Relaxed structures from a DFT study of these cases:
- an O vacancy with added S near the interface of amorphous Al2O3 on amorphous InGaZnO4
- an O vacancy near the interface of amorphous Al2O3 on amorphous InGaZnO4

They can include metastable forms and reference structures, such as a clean host or a free molecule. Learned potentials proposed many of the starting structures, and made any amorphous part.

A periodic cell (Al52Ga20In20O157SZn20, charge +2), relaxed in r2SCAN:
270
Lattice="11 0 0 0 11 0 0 0 25.6374" pbc="T T T"
O 7.568 9.491 0.236
O 0.282 9.915 0.238
Ga 8.302 3.77 0.319
In 2.575 3.966 0.502
O 5.686 7.189 0.641
Zn 6.974 0.273 0.721
Zn 3.551 0.557 0.698
Ga 5.688 5.309 1.081
O 8.954 5.352 1.092
In 3.574 7.525 1.08
O 1.396 7.721 1.135
In 9.408 9.1 1.057
O 5.837 3.249 1.183
In 10.939 6.15 1.164
O 3.835 5.396 1.342
O 9.096 2.685 1.614
Zn 0.001 2.912 1.643
O 3.327 9.835 1.618
O 0.405 0.982 1.742
O 3.091 2.219 1.66
Zn 1.451 9.646 1.848
O 0.926 4.506 2.183
O 5.814 0.308 2.381
O 8.761 10.636 2.444
O 9.637 7.562 2.544
Ga 5.76 2.143 2.58
O 6.385 5.587 2.865
Zn 8.435 5.841 2.944
Ga 10.339 0.329 3.071
O 4.275 7.725 3.099
Ga 2.829 2.051 3.453
Zn 8.833 2.912 3.501
O 0.374 9.755 3.499
In 4.24 9.909 3.514
O 7.13 2.142 3.832
O 1.032 6.745 3.754
O 4.577 2.723 3.909
Zn 4.956 4.734 3.948
Ga 1.323 4.904 3.983
Ga 10.71 8.011 3.989
In 7.337 10.951 4.12
O 2.901 0.41 4.234
O 1.601 3.041 4.339
O 9.355 4.581 4.256
Zn 2.856 7.155 4.292
In 6.013 7.357 4.281
O 10.075 1.488 4.476
O 5.986 9.424 4.506
O 3.189 5.221 4.595
O 7.909 6.933 4.989
Zn 1.558 10.225 5.043
O 2.927 8.877 5.144
Ga 5.749 2.481 5.486
O 6.156 4.304 5.522
O 8.72 10.07 5.454
Zn 0.122 2.955 5.625
O 10.629 8.173 5.797
O 0.844 4.921 5.942
In 8.265 5.03 5.941
O 6.627 0.96 5.968
O 5.042 6.881 6.127
In 9.723 0.553 6.444
In 2.799 4.105 6.416
O 4.184 2.41 6.612
In 8.616 8.262 6.57
Zn 0.267 6.567 6.726
O 0.761 10.777 6.734
In 3.869 8.352 6.934
Zn 2.792 0.969 7.03
O 9.752 2.628 7.03
O 1.532 2.509 7.123
Zn 5.652 5.426 7.317
O 4.149 10.468 7.317
O 9.368 6.351 7.377
O 1.72 7.726 7.612
In 6.357 10.869 7.678
O 7.426 4.432 7.771
O 7.036 8.869 7.831
Ga 0.768 9.32 7.879
O 4.014 4.567 8.101
O 8.444 0.443 8.151
In 8.084 2.572 8.493
Ga 4.427 2.73 8.554
O 6.082 1.889 8.671
In 0.235 3.019 8.694
O 10.105 9.112 8.706
Zn 8.491 5.57 8.986
O 4.185 8.391 9.048
O 3.305 1.229 9.166
O 5.967 6.157 9.215
Ga 3.867 10.298 9.217
O 1.942 9.823 9.321
O 9.462 3.869 9.588
Zn 2.261 7.724 9.565
O 10.884 1.236 9.736
In 6.292 8.187 9.667
O 1.675 3.817 9.948
O 5.665 10.438 9.882
In 9.334 10.926 10.002
Zn 1.595 0.533 10.121
Ga 4.671 5.292 10.178
Ga 9.973 7.94 10.189
O 8.328 7.065 10.262
O 4.551 3.426 10.386
O 0.523 7.028 10.399
Zn 6.131 1.332 10.593
O 8.081 1.553 10.604
O 3.191 6.415 10.676
Ga 2.889 2.926 11.119
In 1.32 5.365 11.38
O 9.753 9.391 11.393
In 9.3 2.973 11.562
O 2.137 1.376 11.746
O 5.397 5.91 11.923
Zn 7.5 6.179 11.911
Ga 4.212 7.506 11.925
O 5.885 8.457 11.929
O 3.357 9.314 11.85
O 5.182 1.272 12.247
O 10.821 4.21 12.252
Zn 5.026 10.331 12.335
O 2.736 4.182 12.449
O 8.018 4.412 12.407
O 10.094 1.34 12.823
Ga 0.937 1.204 13.106
O 8.291 7.627 13.23
Ga 9.752 8.84 13.169
Zn 4.176 5.015 13.279
Ga 2.221 8.979 13.288
O 3.224 7.232 13.466
O 0.488 8.066 13.488
Ga 5.686 2.208 13.723
Ga 6.667 8.303 13.745
O 1.389 10.61 13.889
Al 0.043 3.998 13.955
O 6.258 10.063 14.019
O 7.514 2.206 14.064
Al 7.802 4.017 14.107
O 5.772 4.062 14.093
O 0.995 2.561 14.342
O 1.04 5.375 14.349
O 9.489 9.94 14.613
In 9.194 1.078 14.767
O 9.505 3.768 14.838
Al 0.626 6.982 14.9
O 3.152 9.14 15.024
O 7.517 5.458 15.168
O 5.687 7.398 15.154
O 3.947 5.614 15.277
Al 3.69 7.446 15.328
O 2.999 0.96 15.429
Al 5.721 5.384 15.452
S 4.578 1.396 15.593
Al 2.084 10.389 15.575
Al 6.194 10.723 15.627
Al 2.191 5.086 15.831
O 10.154 7.26 15.792
O 2.885 3.425 15.929
Al 1.306 2.547 16.102
O 1.974 6.911 16.051
Al 9.781 9.028 16.148
O 7.721 0.346 16.221
Al 8.536 6.517 16.258
O 8.084 8.33 16.309
O 0.533 9.751 16.334
O 10.527 1.807 16.406
O 0.603 4.209 16.567
Al 9.785 3.532 16.72
O 5.521 9.63 16.78
O 5.59 4.307 16.953
Al 6.45 8.104 16.998
O 7.996 2.853 17.233
Al 3.98 3.667 17.283
O 9.006 5.103 17.275
O 4.033 7.68 17.295
O 6.917 6.397 17.44
O 2.778 10.438 17.524
Al 7.254 4.443 17.637
Al 7.783 1.188 17.785
O 2.747 5.039 17.801
Al 4.149 9.354 17.838
O 1.512 2.31 17.949
Al 0.954 9.596 18.04
Al 2.731 6.828 18.197
O 4.08 2.275 18.349
O 10.165 9.088 18.449
Al 2.631 1.056 18.533
Al 1.084 4.256 18.461
O 1.443 8.007 18.545
O 6.346 0.564 18.631
O 10.315 3.413 18.583
O 9.265 0.764 18.714
Al 10.834 1.706 18.732
O 0.193 5.747 18.828
O 6.729 8.491 18.762
O 0.876 0.124 18.919
Al 9.48 5.022 19.218
Al 7.273 6.811 19.227
Al 10.745 7.421 19.247
O 9.013 6.836 19.346
O 7.507 4.73 19.379
Al 5.119 1.533 19.64
O 4.496 9.348 19.611
Al 9.442 10.253 19.645
Al 6.336 9.966 19.819
O 3.461 6.697 19.852
O 3.345 0.772 20.103
O 1.883 4.161 20.212
O 5.967 6.367 20.356
O 0.484 1.854 20.469
O 6.055 2.791 20.53
O 7.965 10.164 20.505
Al 4.839 7.717 20.69
Al 0.947 0.126 20.81
Al 6.193 4.609 20.815
O 5.612 0.337 20.946
O 9.8 4.707 20.945
O 2.014 9.688 20.887
Al 2.943 5.417 20.95
O 0.106 7.463 20.975
Al 3.73 10.282 21.098
O 10.396 10.338 21.095
O 6.169 8.775 21.436
Al 1.312 3.007 21.452
O 4.365 4.536 21.588
Al 0.06 5.778 21.813
Al 1.631 8.127 21.779
Al 6.638 1.642 21.89
O 3.64 8.292 21.967
O 1.852 6.249 22.075
Al 7.559 9.611 22.148
O 8.298 2.335 22.283
O 7.21 4.858 22.321
Al 8.889 4.197 22.405
O 2.686 2.442 22.492
O 0.987 0.407 22.587
O 0.47 3.987 22.625
O 3.86 10.903 22.832
Al 4.137 3.37 22.918
Al 10.567 10.204 22.91
O 9.03 9.063 23
O 6.997 0.093 23.051
O 9.801 5.943 23.092
O 5.608 2.396 23.155
Al 2.463 0.856 23.333
O 0.726 8.797 23.277
O 5.019 6.432 23.542
Al 4.16 7.913 23.617
Al 6.573 5.762 23.717
Al 9.276 7.453 23.782
Al 5.359 10.837 23.796
Al 8.732 1.74 23.913
O 9.994 0.522 24.217
O 9.336 3.558 24.214
O 7.577 7.159 24.208
O 5.376 9.115 24.245
Al 0.123 3.949 24.328
O 4.05 3.49 24.686
O 2.834 8.05 24.745
O 2.152 0.551 24.995
Al 5.713 2.665 25.037
Al 1.047 8.386 25.022
O 6.684 4.611 25.099
O 7.513 1.977 25.202
O 1.004 5.173 25.209
O 10.257 7.666 25.249
Al 6.567 8.229 25.215
O 5.212 0.824 25.273
O 0.594 2.59 25.345
Al 0.445 0.753 25.516

A periodic cell (Al52Ga20In20O157SZn20), relaxed in r2SCAN:
270
Lattice="11 0 0 0 11 0 0 0 25.6374" pbc="T T T"
O 7.593 9.482 0.237
Ga 8.312 3.763 0.331
O 0.306 9.922 0.25
In 2.585 3.949 0.499
Zn 6.982 0.262 0.686
Zn 3.586 0.539 0.703
O 5.727 7.179 0.675
Ga 5.707 5.295 1.093
O 8.982 5.334 1.119
In 3.596 7.505 1.085
In 9.435 9.092 1.055
O 5.875 3.234 1.187
In 10.965 6.149 1.2
O 1.408 7.723 1.153
O 3.852 5.383 1.321
O 3.114 2.209 1.642
O 9.105 2.66 1.608
Zn 0.003 2.895 1.646
O 3.376 9.799 1.591
O 0.441 0.978 1.749
Zn 1.499 9.648 1.845
O 0.949 4.464 2.186
O 5.847 0.28 2.349
O 8.818 10.614 2.444
O 9.655 7.553 2.546
Ga 5.825 2.112 2.577
O 6.408 5.539 2.881
Zn 8.464 5.82 2.979
Ga 10.392 0.302 3.082
O 4.317 7.681 3.089
Ga 2.867 2.015 3.431
Zn 8.872 2.872 3.508
O 0.418 9.728 3.489
In 4.306 9.86 3.483
O 1.05 6.703 3.703
O 7.188 2.077 3.82
O 4.616 2.671 3.89
Zn 5.005 4.678 3.992
Ga 1.348 4.859 3.972
Ga 10.751 7.987 3.976
O 2.935 0.343 4.128
In 7.4 10.899 4.107
Zn 2.877 7.106 4.245
O 9.379 4.538 4.262
In 6.05 7.297 4.296
O 1.658 2.989 4.363
O 6.058 9.358 4.445
O 10.125 1.46 4.479
O 3.215 5.18 4.553
O 7.957 6.872 4.986
Zn 1.633 10.191 5.013
O 2.97 8.817 5.107
O 8.794 10.034 5.448
Ga 5.723 2.389 5.502
O 6.187 4.194 5.544
Zn 0.125 2.939 5.646
O 10.688 8.122 5.779
O 6.573 0.837 5.896
O 0.857 4.879 5.882
In 8.282 4.964 5.959
O 5.086 6.788 6.127
In 2.799 4.008 6.349
In 9.783 0.521 6.465
O 4.137 2.283 6.563
In 8.692 8.218 6.585
Zn 0.303 6.502 6.716
O 0.839 10.733 6.696
In 3.875 8.25 6.909
O 9.721 2.603 7
Zn 2.73 0.895 7.095
O 1.496 2.496 7.155
O 4.138 10.359 7.289
Zn 5.65 5.352 7.394
O 9.43 6.271 7.359
O 1.756 7.637 7.575
In 6.343 10.775 7.623
O 7.448 4.422 7.802
O 7.031 8.767 7.754
Ga 0.809 9.248 7.824
O 3.982 4.473 7.996
O 8.427 0.376 8.105
O 6.094 1.867 8.545
In 8.122 2.536 8.484
Ga 4.407 2.686 8.518
O 10.108 8.998 8.547
In 0.282 3.01 8.788
Zn 8.616 5.466 9.004
O 4.179 8.271 9.01
O 3.329 1.138 9.105
Ga 3.853 10.168 9.195
O 5.895 6.042 9.299
O 1.926 9.73 9.286
O 10.97 1.066 9.486
Zn 2.248 7.571 9.548
O 9.494 3.78 9.623
In 6.297 8.078 9.593
O 5.687 10.35 9.767
In 9.372 10.887 9.936
O 1.728 3.823 10.018
Zn 1.649 0.474 10.11
Ga 9.993 7.852 10.064
O 8.324 7.019 10.157
O 4.57 3.373 10.339
O 0.491 6.871 10.324
Zn 6.181 1.279 10.407
Ga 4.677 5.232 10.389
O 8.132 1.501 10.534
O 3.176 6.382 10.777
Ga 2.936 2.925 11.172
O 9.742 9.315 11.223
In 1.261 5.29 11.578
O 3.368 9.369 11.633
O 2.222 1.328 11.707
In 9.244 2.817 11.729
O 5.892 8.385 11.793
Zn 7.508 6.202 11.86
Ga 4.213 7.471 11.953
O 5.362 1.172 12.061
O 5.392 5.886 12.069
Zn 5.09 10.281 12.061
O 10.946 3.766 12.272
O 8.114 4.491 12.339
O 2.921 4.177 12.488
O 10.226 1.09 12.75
Ga 9.766 8.849 13.021
Ga 1.024 1.275 13.089
O 8.273 7.665 13.1
Ga 2.229 9.177 13.088
O 0.561 8.274 13.257
Ga 6.073 1.954 13.54
Zn 4.401 4.753 13.488
O 3.278 7.62 13.527
O 7.899 2.152 13.748
O 0.825 5.61 13.672
Ga 6.67 8.305 13.659
O 5.962 3.76 13.945
O 6.028 9.989 13.89
O 1.632 10.71 13.948
Al 7.763 4.095 14.03
Al 0.094 4.052 14.054
O 1.05 2.571 14.342
O 9.44 9.943 14.389
Al 0.634 7.054 14.583
In 9.376 1.05 14.788
O 9.444 3.92 14.802
O 7.403 5.633 15.01
S 4.697 1.326 15.105
O 5.686 7.683 15.214
O 4.113 5.737 15.311
Al 3.65 7.541 15.349
O 3.385 9.411 15.269
Al 5 10.185 15.282
O 10.162 7.257 15.428
O 1.958 6.929 15.719
Al 1.94 10.455 15.729
O 2.966 3.536 15.949
Al 5.815 5.804 15.891
Al 8.685 6.51 15.954
Al 1.36 2.576 16.127
O 0.603 4.349 16.099
Al 2.329 5.174 16.086
Al 9.563 9.386 16.086
O 8.186 8.229 16.323
O 2.16 1.033 16.397
O 10.557 1.966 16.422
O 0.402 9.725 16.371
O 8.597 10.917 16.512
Al 4.461 2.979 16.611
Al 9.827 3.628 16.627
O 5.736 4.185 16.814
O 5.5 9.724 16.889
Al 6.589 8.308 17.009
O 8.036 2.686 17.127
O 8.85 5.142 17.149
O 3.891 7.663 17.331
O 6.559 6.513 17.404
Al 7.309 4.204 17.618
O 2.695 10.172 17.734
Al 7.997 1.021 17.753
O 2.452 5.288 17.864
Al 4.142 9.281 17.942
O 4.239 2.05 18.055
O 1.496 2.637 18.132
Al 0.899 9.621 18.104
Al 2.579 1.083 18.227
Al 2.683 6.92 18.4
O 10.26 3.553 18.5
O 6.515 0.534 18.643
O 1.326 7.993 18.6
Al 1.124 4.361 18.674
O 10.161 9.159 18.673
Al 10.866 1.86 18.761
O 6.82 8.563 18.777
O 0.858 0.253 18.882
O 9.318 0.94 18.943
O 0.079 5.784 18.919
Al 7.184 6.807 19.135
Al 9.428 5.064 19.249
O 7.462 4.709 19.31
Al 10.65 7.48 19.319
O 8.913 6.834 19.362
Al 5.147 1.512 19.5
O 4.567 9.336 19.687
Al 6.41 10.005 19.822
Al 9.478 10.381 19.751
O 3.334 0.866 19.937
O 3.452 6.771 19.988
O 1.871 4.293 20.374
O 5.955 6.39 20.353
O 0.465 1.952 20.525
O 6.005 2.803 20.488
O 7.992 10.229 20.595
Al 0.99 0.223 20.777
Al 6.166 4.625 20.791
Al 4.87 7.77 20.79
O 5.582 0.357 20.9
O 2.06 9.763 20.89
O 9.774 4.71 20.973
O 0.095 7.484 21.045
Al 3.758 10.454 20.997
Al 2.959 5.504 21.098
O 10.456 10.412 21.164
Al 1.333 3.041 21.52
O 6.221 8.77 21.518
O 4.388 4.587 21.646
Al 6.621 1.658 21.845
Al 0.064 5.793 21.843
Al 1.659 8.186 21.805
O 3.63 8.278 22.038
O 1.837 6.31 22.196
Al 7.599 9.618 22.194
O 8.283 2.347 22.281
O 7.196 4.865 22.31
Al 8.874 4.198 22.415
O 2.721 2.478 22.526
O 1.031 0.483 22.594
O 0.47 4.016 22.671
O 3.89 10.946 22.795
Al 4.174 3.388 22.934
Al 10.627 10.258 22.933
O 9.075 9.09 23.045
O 6.994 0.111 23.052
O 5.636 2.414 23.148
O 9.792 5.941 23.123
Al 2.503 0.88 23.346
O 0.777 8.865 23.311
O 5.037 6.446 23.61
Al 6.592 5.767 23.721
Al 4.162 7.919 23.658
Al 9.293 7.467 23.792
Al 5.364 10.832 23.781
Al 8.727 1.736 23.9
O 10.017 0.547 24.232
O 9.332 3.551 24.228
O 7.592 7.169 24.214
O 5.369 9.128 24.293
Al 0.112 3.966 24.358
O 4.084 3.494 24.7
O 2.843 8.042 24.785
O 2.182 0.553 25.003
Al 5.736 2.657 25.035
Al 1.063 8.391 25.037
O 6.712 4.611 25.105
O 7.522 1.961 25.202
O 1.009 5.177 25.24
Al 6.576 8.223 25.228
O 5.22 0.827 25.255
O 10.284 7.664 25.256
O 0.617 2.599 25.354
Al 0.474 0.76 25.522

A periodic cell (Al52Ga20In20O157SZn20, charge +3, net moment 1 μB), relaxed in r2SCAN:
270
Lattice="11 0 0 0 11 0 0 0 25.6374" pbc="T T T"
Ga 8.273 3.745 0.106
O 7.576 9.473 0.215
O 0.287 9.892 0.225
In 2.602 3.983 0.491
O 5.708 7.192 0.637
Zn 3.512 0.563 0.695
Zn 6.85 0.16 0.766
In 9.414 9.095 1.048
Ga 5.692 5.309 1.088
In 3.604 7.547 1.066
O 1.427 7.716 1.12
O 5.791 3.233 1.168
O 8.982 5.225 1.171
In 0.003 6.148 1.206
O 3.844 5.414 1.326
Zn 0.104 2.89 1.61
O 9.143 3.024 1.625
O 3.331 9.834 1.608
O 0.262 0.972 1.69
O 3.012 2.221 1.657
Zn 1.458 9.631 1.834
O 0.943 4.496 2.202
O 5.761 0.302 2.401
O 8.742 10.617 2.443
O 9.642 7.521 2.523
Ga 5.797 2.145 2.581
O 6.395 5.576 2.863
Zn 8.422 5.862 3.037
Ga 10.324 0.283 3.097
O 4.289 7.726 3.092
Ga 2.846 2.058 3.467
O 0.377 9.733 3.482
In 4.232 9.907 3.519
Zn 8.881 2.915 3.572
O 1.043 6.734 3.709
O 7.207 2.091 3.758
O 4.604 2.708 3.907
Zn 4.978 4.731 3.973
Ga 1.339 4.898 4.002
Ga 10.716 7.985 3.979
In 7.336 10.94 4.139
O 2.876 0.398 4.2
O 9.378 4.594 4.286
Zn 2.865 7.147 4.277
In 6.007 7.361 4.301
O 1.615 3.039 4.361
O 10.094 1.487 4.467
O 5.981 9.424 4.52
O 3.205 5.217 4.596
O 7.913 6.919 4.978
O 2.927 8.865 5.136
Zn 1.558 10.212 5.051
Ga 5.706 2.478 5.531
O 6.182 4.276 5.519
O 8.743 10.082 5.456
Zn 0.144 2.962 5.657
O 10.625 8.155 5.775
O 0.857 4.943 5.944
O 6.615 0.968 5.951
In 8.282 5.021 5.979
O 5.04 6.87 6.135
In 2.797 4.125 6.442
In 9.73 0.568 6.466
O 4.153 2.409 6.623
In 8.627 8.268 6.576
O 0.769 10.781 6.736
Zn 0.272 6.579 6.751
In 3.868 8.354 6.937
O 9.736 2.649 7.02
Zn 2.761 0.972 7.076
O 1.52 2.531 7.15
Zn 5.659 5.44 7.348
O 4.14 10.471 7.314
O 9.37 6.355 7.388
O 1.718 7.741 7.616
In 6.352 10.873 7.675
O 7.419 4.444 7.794
O 7.032 8.867 7.815
Ga 0.775 9.339 7.909
O 4.022 4.57 8.105
O 8.436 0.451 8.154
In 8.079 2.579 8.511
Ga 4.42 2.738 8.575
O 6.075 1.897 8.664
In 0.23 3.037 8.724
O 10.102 9.116 8.704
Zn 8.488 5.582 9.01
O 4.189 8.391 9.046
O 3.304 1.229 9.166
O 5.971 6.165 9.237
Ga 3.872 10.296 9.221
O 1.948 9.828 9.338
O 9.456 3.875 9.601
Zn 2.269 7.722 9.572
O 10.89 1.217 9.696
In 6.3 8.199 9.671
O 5.678 10.441 9.86
O 1.677 3.836 9.964
In 9.329 10.936 10.014
Zn 1.599 0.539 10.137
Ga 4.685 5.3 10.213
Ga 9.98 7.952 10.201
O 8.332 7.082 10.27
O 4.548 3.434 10.399
O 0.528 7.035 10.401
Zn 6.129 1.326 10.594
O 8.078 1.566 10.604
O 3.199 6.422 10.689
Ga 2.885 2.945 11.139
In 1.32 5.382 11.404
O 9.761 9.404 11.402
In 9.287 2.984 11.584
O 2.131 1.392 11.751
O 5.404 5.921 11.945
Zn 7.51 6.199 11.929
Ga 4.219 7.518 11.934
O 5.89 8.47 11.93
O 3.362 9.323 11.851
O 5.178 1.275 12.246
O 10.82 4.213 12.261
O 8.014 4.425 12.416
Zn 5.016 10.338 12.365
O 2.736 4.196 12.468
O 10.087 1.339 12.819
Ga 0.929 1.209 13.108
O 8.297 7.641 13.237
Ga 9.758 8.856 13.184
Zn 4.179 5.026 13.295
Ga 2.221 8.982 13.286
O 3.223 7.241 13.47
O 0.489 8.072 13.493
Ga 5.682 2.215 13.721
Ga 6.672 8.313 13.751
O 1.394 10.615 13.88
Al 0.042 4.004 13.966
O 6.255 10.073 14.023
O 7.511 2.208 14.057
Al 7.796 4.021 14.115
O 5.773 4.066 14.103
O 0.988 2.562 14.347
O 1.038 5.385 14.354
O 9.493 9.948 14.632
In 9.191 1.083 14.773
O 9.501 3.761 14.843
Al 0.627 6.993 14.909
O 3.161 9.153 15.022
O 7.518 5.464 15.172
O 5.69 7.41 15.158
O 3.952 5.626 15.282
Al 3.694 7.458 15.329
O 2.98 0.975 15.457
Al 5.724 5.392 15.461
S 4.567 1.404 15.594
Al 2.082 10.393 15.565
Al 6.186 10.732 15.629
Al 2.193 5.092 15.831
O 10.159 7.267 15.806
O 2.89 3.435 15.925
Al 1.319 2.544 16.102
O 1.98 6.918 16.057
O 7.711 0.358 16.221
Al 9.785 9.034 16.174
Al 8.538 6.524 16.26
O 8.084 8.335 16.316
O 0.546 9.754 16.329
O 10.531 1.804 16.424
O 0.607 4.207 16.566
Al 9.788 3.534 16.723
O 5.524 9.64 16.786
O 5.59 4.31 16.958
Al 6.446 8.109 16.995
O 7.993 2.856 17.242
Al 3.982 3.667 17.283
O 9.007 5.105 17.276
O 4.043 7.688 17.299
O 6.914 6.402 17.44
O 2.781 10.434 17.539
Al 7.255 4.448 17.636
Al 7.777 1.192 17.785
O 2.75 5.04 17.802
Al 4.157 9.36 17.843
O 1.52 2.309 17.952
Al 0.975 9.598 18.03
Al 2.738 6.829 18.188
O 4.076 2.275 18.352
O 10.166 9.087 18.41
Al 2.637 1.054 18.539
Al 1.088 4.252 18.455
O 1.447 8.005 18.541
O 6.341 0.559 18.64
O 10.316 3.412 18.581
O 9.258 0.76 18.712
Al 10.831 1.703 18.706
O 0.196 5.739 18.832
O 6.719 8.495 18.769
O 0.872 0.121 18.918
Al 9.482 5.019 19.218
Al 7.282 6.817 19.218
Al 10.75 7.417 19.223
O 9.019 6.839 19.339
O 7.504 4.746 19.378
Al 5.112 1.527 19.637
O 4.505 9.36 19.625
Al 9.446 10.24 19.618
O 3.478 6.7 19.847
Al 6.343 9.981 19.821
O 3.389 0.739 20.098
O 1.893 4.159 20.206
O 5.986 6.393 20.373
O 0.483 1.851 20.464
O 6.029 2.836 20.492
O 7.978 10.133 20.492
Al 4.847 7.729 20.678
Al 0.918 0.127 20.804
Al 6.196 4.64 20.798
O 9.792 4.68 20.945
Al 2.949 5.418 20.94
O 0.107 7.46 20.949
O 1.976 9.68 20.874
O 5.699 0.385 20.985
Al 3.677 10.228 21.101
O 10.381 10.323 21.083
Al 1.306 3.012 21.44
O 6.157 8.806 21.462
O 4.368 4.545 21.6
Al 6.627 1.732 21.815
Al 0.061 5.773 21.786
Al 1.615 8.108 21.758
O 3.636 8.322 21.946
O 1.859 6.255 22.058
Al 7.585 9.589 22.129
O 8.28 2.306 22.296
O 7.204 4.834 22.315
Al 8.892 4.166 22.415
O 2.681 2.423 22.473
O 0.974 0.379 22.589
O 0.492 4 22.619
O 3.858 10.9 22.814
Al 4.128 3.351 22.896
Al 10.572 10.157 22.887
O 9.035 9.034 22.989
O 7.12 0.106 23.131
O 5.595 2.346 23.15
O 9.831 5.985 23.051
Al 2.45 0.846 23.323
O 0.718 8.759 23.273
O 5.038 6.477 23.53
Al 4.169 7.95 23.596
Al 6.574 5.765 23.689
Al 8.47 1.346 23.806
Al 9.298 7.444 23.78
Al 5.371 10.867 23.754
O 9.936 0.421 24.186
O 9.322 3.711 24.185
O 7.601 7.131 24.218
O 5.403 9.144 24.218
Al 0.103 3.949 24.312
O 4.045 3.471 24.665
O 2.852 8.071 24.734
O 2.126 0.552 24.986
Al 5.679 2.639 25.044
Al 1.06 8.368 25.013
O 6.661 4.619 25.088
O 7.521 1.963 25.207
O 1.008 5.141 25.232
Al 6.572 8.216 25.181
O 5.204 0.805 25.268
O 0.518 2.554 25.299
O 10.254 7.626 25.277
Al 0.392 0.729 25.464
